Relaxed structures: P63/mmc Cr2AlC(10-10) on P63/mmc V2GaC(10-10)

1 cell of Cr2AlC(10-10) on 1 of V2GaC(10-10), with [1-210] along [1-210]; the film is strained by +3.1% and +1.2% in the plane and −0.5% along its normal. The learned potential PET-MAD placed the film on the substrate, for up to three pairs of terminations. DFT then relaxed up to 6 Å on each side of the interface, with the rest of the substrate held and the rest of the film rigid, and the same atoms of each slab alone.

The interface (10 Al, 20 C, 20 Cr, 10 Ga and 20 V atoms), relaxed in r2SCAN+rVV10:
80
Lattice="2.912 0 0 0 12.7579 0 0 0 38.4" pbc="T T F"
Ga 0.003 9.562 6.78
V 1.462 7.502 7.588
V 1.461 11.629 7.588
C 0.003 0.096 8.1
C 0.004 6.276 8.101
V 1.46 1.083 9.036
V 1.459 5.29 9.037
Ga 1.458 9.568 9.146
Ga 0.005 3.188 9.732
V 0.001 7.467 9.881
V 0.003 11.669 9.883
C 1.458 0.045 10.718
C 1.457 6.334 10.717
Ga 0.001 9.567 11.548
V 0.001 1.126 11.56
V 0.001 5.253 11.559
Ga 1.457 3.189 12.344
V 1.456 7.469 12.368
V 1.458 11.668 12.367
C 0 0 13.207
C 0 6.379 13.207
V 1.456 1.094 14.06
V 1.456 5.285 14.059
Ga 1.456 9.569 14.057
Ga 0 3.189 14.859
V 0 7.485 14.888
V 0 11.651 14.888
C 1.456 6.394 15.731
C 1.456 12.742 15.732
V 2.912 1.096 16.552
V 2.912 5.282 16.551
Ga 2.911 9.568 16.609
Ga 1.456 3.189 17.362
V 1.455 7.474 17.424
V 1.455 11.663 17.425
C 2.911 0.011 18.245
C 2.911 6.367 18.243
V 1.455 1.115 19.066
V 1.455 5.266 19.066
Al 1.455 9.567 19.131
Ga 2.911 3.19 19.92
Cr 2.911 7.436 19.878
Cr 2.911 11.7 19.879
C 1.455 6.391 20.706
C 1.455 12.745 20.705
Cr 2.911 1.058 21.514
Cr 2.911 5.322 21.515
Al 2.911 9.567 21.533
Al 1.455 3.189 22.277
Cr 1.455 7.449 22.311
Cr 1.455 11.688 22.311
C 2.91 0 23.121
C 2.911 6.379 23.121
Cr 1.454 1.065 23.921
Cr 1.455 5.314 23.921
Al 1.454 9.568 23.959
Al 2.911 3.19 24.684
Cr 2.911 7.445 24.724
Cr 2.91 11.692 24.724
C 1.455 6.38 25.539
C 1.454 12.757 25.541
Cr 2.911 1.065 26.316
Cr 0.002 5.316 26.318
Al 2.91 9.568 26.369
Al 1.453 3.185 27.068
Cr 1.455 7.476 27.129
Cr 1.455 11.664 27.131
C 0.001 6.415 27.929
C 2.911 12.721 27.929
Cr 1.455 1.049 28.729
Cr 1.458 5.331 28.727
Al 1.453 9.572 28.895
Al 2.91 3.185 29.42
Cr 2.911 7.374 29.534
Cr 0 11.765 29.533
C 1.453 6.44 30.458
C 1.456 12.697 30.463
Cr 0.001 1.13 30.89
Cr 2.91 5.245 30.883
Al 1.454 3.189 31.747

The slab of P63/mmc V2GaC(10-10) alone (10 C, 10 Ga and 20 V atoms), relaxed in r2SCAN+rVV10:
40
Lattice="2.912 0 0 0 12.7579 0 0 0 25.92" pbc="T T F"
Ga 0.003 9.562 6.519
V 1.462 7.502 7.327
V 1.461 11.629 7.327
C 0.003 0.096 7.839
C 0.004 6.276 7.84
V 1.46 1.083 8.775
V 1.459 5.29 8.776
Ga 1.458 9.568 8.885
Ga 0.005 3.188 9.47
V 0.001 7.467 9.62
V 0.003 11.669 9.621
C 1.458 0.045 10.457
C 1.457 6.334 10.455
V 0.001 1.126 11.298
V 0.001 5.253 11.297
Ga 0.001 9.567 11.286
Ga 1.457 3.189 12.082
V 1.456 7.469 12.107
V 1.458 11.668 12.105
C 0 0 12.945
C 0 6.379 12.945
V 1.456 1.087 13.812
V 1.456 5.292 13.811
Ga 1.457 9.568 13.834
Ga 0 3.189 14.623
V 0 7.496 14.624
V 0.001 11.641 14.624
C 1.456 6.419 15.463
C 1.456 12.717 15.463
V 0.001 1.067 16.29
V 0 5.311 16.29
Ga 0.001 9.568 16.492
Ga 1.457 3.189 17.025
V 1.456 7.425 17.169
V 1.457 11.711 17.169
C 0.001 6.432 18.112
C 0.001 12.704 18.112
V 1.456 1.178 18.632
V 1.457 5.2 18.632
Ga 0.001 3.189 19.58

The strained slab of P63/mmc Cr2AlC(10-10) alone (10 Al, 10 C and 20 Cr atoms), relaxed in r2SCAN+rVV10:
40
Lattice="2.912 0 0 0 12.7579 0 0 0 25.6" pbc="T T F"
Al 1.451 9.57 6.501
Cr 2.908 7.562 7.411
Cr 2.907 11.579 7.411
C 1.451 0.012 7.839
C 1.452 6.371 7.838
Cr 2.907 0.974 8.753
Cr 2.908 5.41 8.753
Al 2.907 9.57 8.94
Al 1.451 3.192 9.351
Cr 1.451 7.442 9.603
Cr 1.452 11.699 9.603
C 2.908 0.042 10.379
C 2.908 6.341 10.378
Cr 1.451 1.088 11.201
Cr 1.452 5.295 11.201
Al 1.451 9.57 11.268
Al 2.907 3.192 11.898
Cr 2.908 7.44 11.995
Cr 2.907 11.701 11.995
C 1.45 0.001 12.804
C 1.452 6.382 12.803
Cr 2.908 1.067 13.58
Cr 2.91 5.317 13.582
Al 2.906 9.57 13.633
Al 1.45 3.187 14.332
Cr 1.452 7.478 14.393
Cr 1.452 11.666 14.395
C 2.909 6.417 15.193
C 2.907 12.723 15.192
Cr 1.451 1.051 15.993
Cr 1.455 5.333 15.991
Al 1.45 9.574 16.159
Al 2.907 3.187 16.683
Cr 2.908 7.376 16.797
Cr 2.908 11.767 16.796
C 1.449 6.442 17.722
C 1.452 12.7 17.727
Cr 2.906 5.247 18.147
Cr 2.909 1.132 18.154
Al 1.451 3.191 19.011
